Relaxed surfaces of CuFe2InSe4 (I-42m)

Miller indices refer to the conventional cell with roughly a = 5.8 Å, c = 11.6 Å. A slab's termination, or an adsorbate's site, needn't be the most stable one. Unless it was free, the lattice is the bulk crystal's, which may come from another functional.

A (112) slab (4 Cu, 8 Fe, 4 In and 16 Se atoms), relaxed in r2SCAN with the first 16 atoms held:
32
Lattice="7.0703 0 0 0 8.0341 0 0 0 25.1583" pbc="T T F"
Se 5.832 1.883 10.522
Se 2.451 4.017 10.476
Se 5.832 6.151 10.522
Se 2.308 0 10.683
Cu 0 0 11.377
Fe 3.535 2.009 11.377
In 0 4.017 11.377
Fe 3.535 6.026 11.377
Se 0.169 0 13.781
Se 3.549 2.134 13.827
Se 3.549 5.9 13.827
Se 0.026 4.017 13.988
In 4.788 0 14.683
Fe 1.253 2.009 14.683
Cu 4.788 4.017 14.683
Fe 1.253 6.026 14.683
Se 1.015 2.146 7.213
Se 1.015 5.888 7.213
Se 4.764 0 7.282
Se 4.673 4.017 7.456
In 2.204 0 8.045
Fe 5.849 2.046 8.048
Cu 2.31 4.017 8.043
Fe 5.85 5.988 8.048
Se 1.335 2.051 17.116
Fe 6.048 2.053 17.075
Se 4.744 4.02 17.146
Se 1.335 5.984 17.116
Fe 6.048 5.986 17.075
Cu 2.416 0.001 17.195
Se 4.793 0.003 17.394
In 2.432 4.018 18.978

A (102) slab (6 Cu, 12 Fe, 6 In and 24 Se atoms), relaxed in r2SCAN:
48
Lattice="5.681 0 0 0 16.2635 0 0 0 24.6996" pbc="T T F"
Se 4.189 2.003 6.968
Se 4.427 10.278 7.068
Se 4.124 6.269 7.19
Se 4.26 14.331 7.159
Fe 5.246 0.052 7.934
In 5.307 4.079 7.862
Cu 5.274 12.338 7.859
Fe 5.245 8.262 7.997
Cu 3.102 2.145 9.102
Se 1.635 0.159 9.18
In 2.963 10.395 9.201
Fe 3.076 14.382 9.215
Fe 2.933 6.237 9.32
Se 1.441 12.505 9.305
Se 1.496 8.19 9.4
Se 1.627 4.14 9.469
In 0.08 0.151 11.28
Se 4.257 2.308 11.253
Se 4.427 6.283 11.278
Cu 0.042 8.335 11.308
Fe 0.082 4.228 11.407
Se 4.411 10.344 11.401
Fe 0.11 12.377 11.354
Se 4.252 14.295 11.394
Fe 2.922 2.294 13.3
Se 1.412 8.491 13.313
Se 1.571 12.442 13.306
Se 1.586 0.24 13.429
In 2.921 6.371 13.427
Fe 2.951 10.409 13.353
Cu 2.882 14.451 13.398
Se 1.416 4.214 13.454
Se 4.467 2.383 15.238
Se 4.336 14.596 15.307
Fe 0.092 0.285 15.387
Se 4.282 10.281 15.402
Se 4.476 6.364 15.527
Fe 0.236 8.405 15.491
In 0.122 12.391 15.506
Cu 0.261 4.377 15.605
Fe 2.404 14.525 16.71
In 2.466 2.444 16.845
Fe 2.405 6.47 16.771
Cu 2.434 10.448 16.848
Se 1.283 0.254 17.517
Se 1.42 8.455 17.547
Se 1.586 12.508 17.639
Se 1.348 4.52 17.738

A (111) slab (6 Cu, 12 Fe, 6 In and 24 Se atoms), relaxed in r2SCAN with the first 19 atoms held:
48
Lattice="8.0341 0 0 -4.0171 12.3104 0 0 0 25.3592" pbc="T T F"
Cu 0 6.811 10.595
In 4.017 6.811 10.595
Se 4.017 2.119 10.967
Se 0 2.037 11.205
Fe 2.009 3.405 11.544
Fe 6.026 3.405 11.544
Se -2.134 10.888 12.002
Se 2.134 10.888 12.002
Cu 0 0 12.493
In 4.017 0 12.493
Se 0 7.619 12.866
Se 4.017 7.537 13.103
Fe -2.009 8.905 13.443
Fe 2.009 8.905 13.443
Se 2.134 4.077 13.901
Se 5.9 4.077 13.901
In 0 5.5 14.392
Cu 4.017 5.5 14.392
Se 0 0.808 14.764
Se 4.016 3.225 7.094
Se -0.001 3.246 7.176
Fe 2.07 3.846 8.242
Fe 5.961 3.846 8.243
Se -1.839 12.1 8.25
Se 1.839 12.1 8.248
Cu 4.018 1.369 8.612
In -0.001 1.102 8.716
Se 4.017 8.985 9.121
Se 0 8.893 9.346
Fe -1.952 10.196 9.645
Fe 1.952 10.197 9.646
Se 1.885 5.386 10.116
Se 6.15 5.386 10.116
Se 4.02 0.767 15.018
Fe 1.924 2.082 15.347
Fe 6.113 2.085 15.346
Cu -0.007 10.789 15.577
Se -2.067 9.728 15.727
Se 2.052 9.723 15.731
Fe -1.937 7.464 16.264
Fe 1.936 7.459 16.268
Se 4.018 6.41 16.807
Se -0.003 6.27 17.016
In 4.004 11.499 17.164
Cu 0.002 3.923 17.315
In 4.021 3.892 17.373
Se 1.881 2.625 17.736
Se 6.158 2.62 17.733

A (213) slab (5 Cu, 10 Fe, 5 In and 20 Se atoms, net moment 0.8 μB), relaxed in r2SCAN with the first 15 atoms held:
40
Lattice="7.0703 0 0 2.2823 12.4963 0 0 0 24.5734" pbc="T T F"
Fe 3.535 9.685 10.496
Se 3.549 1.41 10.767
In 7.07 11.622 11.027
Se 7.096 3.183 11.421
Fe 1.253 1.063 11.559
Se 3.549 5.041 11.764
Cu 4.788 2.999 12.09
Se 7.239 7.112 12.284
Fe 1.253 4.936 12.621
Se 3.549 9.158 12.893
In 4.788 6.873 13.153
Se 7.096 10.931 13.546
Fe 8.323 8.81 13.684
Se 1.267 0.293 13.889
Cu 4.788 10.747 14.215
Se 2.374 0.559 7.068
Se 5.783 2.276 7.454
Se 2.444 4.3 8.131
Cu 0.33 0.78 8.181
Fe 3.57 2.148 8.37
Se 5.744 6.304 8.639
In 6.997 4.05 8.892
Fe 4.743 12.114 9.185
Se 2.346 8.032 9.285
Fe 3.517 5.987 9.458
Se 5.772 9.919 9.55
Cu 7.163 7.682 9.94
Se 2.438 11.884 10.133
Se 4.73 2.278 14.383
Fe 6.054 0.286 14.664
Se 1.322 4.218 14.945
Fe 6.031 4.189 14.85
Cu 2.444 6.161 15.529
Se 4.801 6.11 15.746
Fe 5.933 8.227 15.963
Se 8.348 8.121 16.064
In 2.405 1.646 16.208
Se 5.095 10.312 16.648
In 2.559 10.357 16.629
Se 8.405 12.484 17.026

A (110) slab (3 Cu, 6 Fe, 3 In and 12 Se atoms), relaxed in r2SCAN with the first 8 atoms held:
24
Lattice="7.0703 0 0 -2.5056 6.6114 0 0 0 24.5083" pbc="T T F"
Se 3.521 2.451 11.187
Fe 3.535 0 11.313
Fe -1.253 3.306 11.313
Se -1.267 5.756 11.438
Cu 0 0 13.321
Se -0.169 2.405 13.321
In 2.282 3.306 13.321
Se 2.256 5.917 13.321
Se 3.503 2.463 7.069
Se -1.244 5.74 7.1
Fe 3.183 0.315 7.97
Fe 5.396 3.523 7.972
Cu 2.487 3.163 9.101
In -2.469 6.586 9.246
Se 0.06 2.592 9.368
Se 2.163 5.636 9.368
Se -1.229 5.728 15.185
Se 3.559 2.424 15.427
Fe -1.21 3.289 15.391
Fe 1.057 6.576 15.39
Cu 1.946 3.535 16.713
In 6.736 0.226 16.859
Se -0.087 2.673 17.449
Se 2.027 5.741 17.449
